Relaxed point defects in Ge5Al2O13 (C2/c)

Each is one defect in a periodic cell, named by the atoms that it adds and removes. Nearby atoms may have rearranged, and its site needn't be the most stable one. Unless it was free, the lattice is the bulk crystal's, which may come from another functional.

One interstitial H atom (Al16Ge40HO104, charge -1), loosely relaxed in r2SCAN+rVV10:
161
Lattice="0.248 -9.5802 -6.8061 -0.248 -9.5802 6.8061 -10.8233 -2.3951 -6.8954" pbc="T T T"
H -9.73 -11.948 -12.582
O -9.967 -13.55 -10.961
O -9.932 -8.722 -10.85
Ge -10.696 -16.754 -10.298
O -6.466 -10.408 -10.064
O -9.07 -11.195 -9.856
Ge -7.396 -11.985 -9.647
Al -9.594 -14.364 -9.233
Al -9.601 -9.575 -9.171
O -5.721 -12.776 -9.095
O -8.05 -13.545 -8.873
O -8.035 -8.752 -8.849
O -10.758 -17.683 -8.607
Ge -6.401 -14.357 -8.321
Ge -6.389 -9.57 -8.322
O -4.739 -10.38 -8.022
O -7.357 -15.933 -7.893
O -7.348 -11.139 -7.901
O -7.336 -6.348 -7.893
O -10.113 -19.868 -7.536
O -10.08 -15.12 -7.52
O -10.066 -10.336 -7.476
Ge -3.048 -9.596 -7.478
O -10.089 -5.604 -7.534
O -4.007 -12.792 -7.055
O -3.984 -8.013 -7.055
Ge -10.819 -16.75 -6.898
Ge -10.817 -11.964 -6.907
O -6.577 -13.548 -6.658
O -6.568 -8.76 -6.65
O -9.176 -12.722 -6.473
O -9.176 -7.947 -6.455
O -9.193 -17.524 -6.448
Ge -7.516 -16.757 -6.224
Ge -7.492 -11.958 -6.238
Ge -7.494 -7.183 -6.228
Al -9.7 -14.334 -5.796
O -3.223 -10.407 -5.811
Al -9.692 -9.555 -5.772
Al -9.656 -4.782 -5.834
Al -9.782 -19.149 -5.746
O -5.839 -15.963 -5.695
O -5.822 -11.163 -5.7
O -5.822 -6.393 -5.686
O -8.207 -20.028 -5.495
O -8.164 -15.186 -5.457
O -8.153 -10.402 -5.454
Ge -4.177 -11.981 -5.389
Ge -4.187 -7.189 -5.389
O -8.139 -5.655 -5.424
O -10.88 -11.02 -5.191
O -10.868 -6.243 -5.192
Ge -6.547 -19.196 -4.934
Ge -6.512 -14.384 -4.914
Ge -6.507 -9.592 -4.915
O 0.004 -8.359 -4.892
Ge -6.505 -4.81 -4.921
O -2.528 -12.787 -4.843
O -2.575 -7.972 -4.82
O -4.862 -13.563 -4.619
O -4.872 -8.771 -4.61
O -4.868 -3.968 -4.596
O -7.479 -17.612 -4.494
O -7.452 -12.797 -4.517
Al -0.979 -11.922 -4.545
O -7.469 -8.03 -4.488
O -7.483 -3.244 -4.505
Al -1.084 -7.07 -4.422
Ge -3.193 -14.351 -4.078
O -10.205 -13.59 -4.115
Ge -3.204 -9.556 -4.076
O -10.202 -8.808 -4.099
Ge -3.216 -4.746 -4.067
O -1.516 -15.115 -3.832
O -1.53 -10.32 -3.839
O -1.535 -5.473 -3.786
O -4.109 -15.944 -3.652
O -4.122 -11.145 -3.656
O -4.131 -6.34 -3.645
Ge -10.929 -16.725 -3.47
Ge -10.94 -11.965 -3.512
Ge 0.081 -9.493 -3.422
O -6.648 -15.226 -3.257
O -6.686 -10.403 -3.253
O -6.694 -5.616 -3.242
O -9.283 -15.977 -3.059
O -9.298 -11.218 -3.06
O -9.301 -6.413 -3.068
Ge -7.617 -16.78 -2.826
O -0.6 -12.715 -2.807
Ge -7.604 -11.987 -2.844
Ge -7.627 -7.196 -2.827
O -0.652 -7.891 -2.673
O -3.339 -18.329 -2.409
Al -9.795 -14.376 -2.366
O -3.331 -13.535 -2.411
Al -9.826 -9.595 -2.381
O -3.353 -8.738 -2.403
O -3.362 -3.942 -2.397
O -5.947 -17.577 -2.284
O -5.926 -12.783 -2.298
O -5.957 -7.991 -2.282
O -8.214 -13.589 -2.189
O -8.283 -8.758 -2.06
Ge -4.292 -16.761 -1.985
Ge -4.293 -11.963 -1.989
Ge -4.315 -7.167 -1.985
Ge -4.321 -2.375 -1.99
O -10.995 -12.936 -1.821
O 0.055 -10.502 -1.717
O 0.059 -5.711 -1.667
Ge -6.609 -14.365 -1.516
O -2.651 -11.139 -1.451
Ge -6.638 -9.573 -1.513
O -2.662 -1.581 -1.451
O -2.638 -15.953 -1.431
O -2.678 -6.36 -1.426
O -4.962 -15.187 -1.215
O -4.985 -10.385 -1.212
O -5.002 -5.592 -1.205
Al -1.098 -16.801 -1.064
Al -1.113 -11.983 -1.115
O -7.578 -11.151 -1.113
Al -1.143 -7.19 -1.053
Al -1.137 -2.455 -1.108
Ge -3.301 -14.386 -0.673
Ge -3.322 -9.588 -0.672
Ge -3.339 -4.8 -0.665
O -1.617 -18.429 -0.42
O -1.636 -13.593 -0.44
O -1.651 -8.817 -0.395
O -1.659 -4.058 -0.427
O -4.208 -12.789 -0.256
Ge -11.014 -12.035 -0.164
O -4.256 -8.009 -0.248
O -9.099 -13.103 0.014
Ge -0.003 -4.794 0.012
O -6.67 -13.569 0.158
O -6.839 -8.764 0.154
Ge -7.745 -12.029 0.531
O -0.765 -15.936 0.631
O -0.739 -11.192 0.606
O -0.751 -6.413 0.637
O -0.757 -1.705 0.567
O -3.471 -15.189 1.005
O -3.478 -10.41 0.992
O -3.481 -5.625 1
O -6.093 -11.18 1.103
Ge -4.439 -11.98 1.405
Ge -4.444 -7.2 1.421
O -0.061 -13.394 1.702
O -2.789 -12.775 1.966
O -2.79 -8.002 1.965
O -5.13 -8.782 2.186
Al -1.245 -11.937 2.292
Al -1.252 -7.156 2.315
Ge -3.454 -9.565 2.727
O -1.768 -10.325 2.965
O -4.382 -11.144 3.147
O -0.869 -12.724 4.014
O -0.869 -7.953 4.013
